Relaxed structures: InP/Hg0.25Mg0.75S0.625Se0.375 on InP(110)

Each layer is strained to the substrate's lattice, and an alloy is one quasirandom cell.

Bulk Hg0.25Mg0.75S0.625Se0.375, strained in its (110) plane (4 Hg, 12 Mg, 10 S and 6 Se atoms), relaxed in r2SCAN+rVV10:
32
Lattice="8.3226 0 0 0 11.77 0 0 0 8.1286" pbc="T T T"
Mg 0.003 5.903 1.019
S 2.064 10.266 1.039
Se 6.259 10.283 1.039
S 6.258 4.538 1.126
S 2.065 4.551 1.136
Mg 4.159 5.855 1.085
Mg 0.065 11.73 1.13
Mg 4.097 11.674 1.065
S 0.026 7.426 2.947
Se 4.141 1.523 3.043
S 0.02 1.572 2.978
Mg 2.022 2.997 3.046
Mg 6.301 2.955 3.031
S 4.138 7.35 3.035
Mg 6.231 8.663 3.014
Mg 2.095 8.778 3.02
S 2.128 4.479 4.994
S 6.19 4.466 4.983
Mg 4.157 5.869 5.001
Hg 8.32 5.93 5.05
S 2.144 10.18 5.05
Hg 0.056 11.716 4.999
Mg 4.099 11.683 5.029
Se 6.192 10.192 5.052
Se 4.143 1.385 7.116
Hg 6.215 3.057 7.139
Se 4.134 7.325 7.116
Mg 6.293 8.727 7.139
Mg 2.025 8.839 7.128
Se 0.02 1.463 7.176
Hg 2.113 3.098 7.152
S 0.024 7.386 7.181

A superlattice of the two layers (8 Hg, 32 In, 24 Mg, 32 P, 20 S and 12 Se atoms), relaxed in r2SCAN:
128
Lattice="8.3226 0 0 0 11.77 0 0 0 32.9025" pbc="T T T"
P 2.074 10.279 0.968
P 6.251 10.288 1.007
P 2.079 4.539 1.128
P 6.248 4.539 1.106
In 0.006 5.981 1.134
In 0.006 11.73 1.12
In 4.158 11.711 1.116
In 4.161 5.96 1.18
P 0.001 1.536 3.127
P 4.164 1.537 3.111
In 6.247 3.008 3.149
In 2.077 8.95 3.125
In 2.079 3.003 3.161
P 0 7.472 3.178
P 4.164 7.484 3.192
In 6.248 8.955 3.151
In 0.003 0.095 5.239
In 4.161 0.099 5.227
P 2.084 4.486 5.235
P 6.241 4.485 5.231
In 0.002 5.958 5.233
In 4.162 5.964 5.242
P 2.082 10.394 5.228
P 6.243 10.399 5.244
P 0.002 1.562 7.321
P 4.161 1.56 7.313
In 2.082 3.031 7.327
In 6.242 3.03 7.327
P 0.002 7.437 7.308
P 4.162 7.437 7.319
In 2.082 8.914 7.307
In 6.243 8.909 7.309
In 0.002 0.082 9.4
In 4.161 0.08 9.391
P 2.081 4.501 9.404
P 6.243 4.5 9.408
In 0.001 5.973 9.399
In 4.162 5.972 9.408
P 2.081 10.378 9.397
P 6.243 10.382 9.386
P 0 1.546 11.485
P 4.163 1.547 11.472
In 2.081 3.017 11.478
In 6.243 3.023 11.49
P 0 7.442 11.477
P 4.164 7.441 11.486
In 2.082 8.914 11.488
In 6.243 8.917 11.466
P 2.082 4.502 13.549
P 6.241 10.387 13.546
In 0.001 0.097 13.589
In 4.162 0.101 13.576
P 6.242 4.497 13.575
In 0.002 5.977 13.566
In 4.16 5.979 13.58
P 2.082 10.385 13.578
In 6.245 8.777 15.508
In 2.077 2.946 15.552
In 6.247 2.928 15.582
In 2.078 8.797 15.566
P 0.01 1.497 15.707
P 4.153 1.506 15.689
P 0.003 7.353 15.692
P 4.159 7.355 15.709
Mg 4.086 11.704 17.644
S 2.074 4.41 17.69
S 6.248 4.407 17.713
Mg 0.003 5.792 17.676
Mg 4.157 5.785 17.688
S 2.075 10.262 17.719
Se 6.248 10.293 17.701
Mg 0.075 11.744 17.71
S 0.016 1.515 19.62
S 0.026 7.344 19.572
Mg 6.223 8.573 19.611
Mg 2.102 8.688 19.643
Se 4.14 1.455 19.7
Mg 2.027 2.915 19.667
Mg 6.291 2.883 19.678
S 4.137 7.258 19.651
S 2.13 4.418 21.594
S 6.188 4.408 21.602
Mg 4.156 5.804 21.631
Hg 0.036 11.622 21.614
Hg 8.32 5.873 21.696
S 2.133 10.088 21.663
Se 6.173 10.097 21.653
Mg 4.078 11.588 21.655
Se 4.142 1.296 23.731
Hg 2.114 3.014 23.744
Hg 6.216 2.966 23.745
Se 4.136 7.247 23.744
Mg 2.036 8.763 23.741
Se 0.023 1.375 23.785
S 0.028 7.322 23.817
Mg 6.291 8.651 23.751
Mg 0.009 5.815 25.765
Mg 4.159 5.761 25.832
S 2.069 10.18 25.767
Se 6.258 10.198 25.779
Mg 4.094 11.584 25.803
S 2.067 4.463 25.862
S 6.261 4.459 25.852
Mg 0.071 11.633 25.861
S 0.018 1.491 27.689
Mg 6.298 2.874 27.75
S 0.026 7.345 27.685
Mg 2.101 8.677 27.73
Se 4.144 1.435 27.776
Mg 2.026 2.901 27.765
S 4.14 7.264 27.771
Mg 6.228 8.573 27.75
S 2.14 4.377 29.713
S 6.181 4.374 29.689
Mg 4.158 5.763 29.714
S 2.136 10.105 29.728
Hg 0.037 11.633 29.717
Hg 8.321 5.785 29.753
Se 6.175 10.113 29.779
Mg 4.082 11.599 29.766
Se 4.154 1.371 31.799
Se 0.01 1.456 31.835
Se 4.153 7.309 31.803
Mg 2.028 8.808 31.81
S 0.017 7.355 31.879
Mg 6.302 8.749 31.923
Hg 2.123 3.144 32.021
Hg 6.207 3.132 32
